Relaxed surfaces of STeZn2 (I-42d)

Miller indices refer to the conventional cell with roughly a = 5.7 Å, c = 11.4 Å. A slab's termination, or an adsorbate's site, needn't be the most stable one. Unless it was free, the lattice is the bulk crystal's, which may come from another functional.

A (102) slab (12 S, 12 Te and 24 Zn atoms), relaxed in r2SCAN+rVV10:
48
Lattice="5.7234 0 0 0 16.1746 0 0 0 24.7001" pbc="T T F"
Te 2.921 2.001 6.955
Te 2.854 14.069 7.01
S 2.923 6.171 7.245
S 2.845 10.149 7.295
Zn 1.842 4.23 7.623
Zn 1.941 8.131 7.777
Zn 1.58 16.164 7.805
Zn 1.678 11.983 7.945
Zn 4.195 10.296 9.162
Zn 4.368 14.126 9.157
Zn 4.181 1.839 9.264
Te 5.631 4.033 9.285
Zn 4.007 6.094 9.284
Te 5.639 8.126 9.351
S 5.632 12.145 9.398
S 5.622 16.14 9.352
Zn 1.323 0.159 11.235
S 2.789 2.005 11.217
Zn 1.585 4.027 11.308
S 2.791 6.059 11.318
Te 2.782 14.154 11.282
Te 2.788 10.125 11.388
Zn 1.367 7.928 11.535
Zn 1.104 12.145 11.457
Zn 3.966 1.998 13.244
Zn 4.228 6.215 13.165
Te 5.65 4.018 13.312
S 5.653 8.084 13.382
Zn 4.446 10.116 13.392
Te 5.644 16.164 13.418
S 5.651 12.138 13.483
Zn 4.185 13.984 13.465
S 2.77 1.998 15.302
Te 2.777 6.017 15.349
S 2.76 14.177 15.348
Zn 1.146 8.049 15.416
Te 2.77 10.109 15.415
Zn 1.32 12.303 15.436
Zn 1.507 0.017 15.543
Zn 1.333 3.846 15.538
Zn 4.54 2.16 16.755
Zn 4.803 6.012 16.923
Zn 4.442 14.154 16.895
Zn 4.704 9.913 17.077
S 5.707 3.994 17.405
S 0.061 7.971 17.455
Te 5.716 0.073 17.69
Te 0.06 12.142 17.745

A (110) slab (6 S, 6 Te and 12 Zn atoms), relaxed in r2SCAN+rVV10:
24
Lattice="7.0019 0 0 -2.3236 6.6051 0 0 0 24.7088" pbc="T T F"
Te 1.255 6.588 6.995
S 5.809 3.29 7.25
Zn -0.919 5.469 7.72
Zn 3.801 2.41 7.859
Zn 0.031 2.639 9.097
S 2.267 3.351 9.295
Zn 2.143 5.73 9.318
Te 6.923 0.058 9.415
Zn 3.334 2.397 11.191
S 3.434 0.042 11.262
Te 5.784 3.349 11.339
Zn -1.124 5.961 11.599
Zn 2.377 5.961 13.11
S 6.935 0.042 13.447
Te 2.283 3.349 13.37
Zn -0.167 2.397 13.518
Te 3.422 0.058 15.293
S 5.768 3.351 15.414
Zn -1.358 5.73 15.391
Zn 3.532 2.639 15.612
Zn 0.3 2.41 16.85
Zn 2.582 5.469 16.989
S 2.308 3.29 17.459
Te -2.246 6.588 17.714

A (001) slab (6 S, 6 Te and 12 Zn atoms), relaxed in r2SCAN+rVV10:
24
Lattice="5.7234 0 0 0 5.7234 0 0 0 31.4015" pbc="T T F"
Te 3.048 2.666 8.319
Zn 1.442 4.481 8.341
S 5.564 0.147 8.646
Zn 1.256 1.474 9.97
Zn 4.441 4.274 9.969
S 0.008 2.881 11.394
Te 2.844 5.718 11.448
Zn 4.326 1.664 12.83
Zn 1.4 4.063 12.861
Te 5.715 0.003 14.295
S 2.863 2.856 14.255
Zn 1.681 1.431 15.701
Zn 4.034 4.293 15.701
S 2.863 0.006 17.147
Te 5.715 2.859 17.106
Zn 1.4 4.522 18.54
Zn 4.326 1.198 18.572
Te 2.844 2.867 19.953
S 0.008 5.704 20.008
Zn 1.256 1.387 21.431
Zn 4.441 4.311 21.432
S 5.564 2.715 22.756
Te 3.048 0.196 23.082
Zn 1.442 4.104 23.061
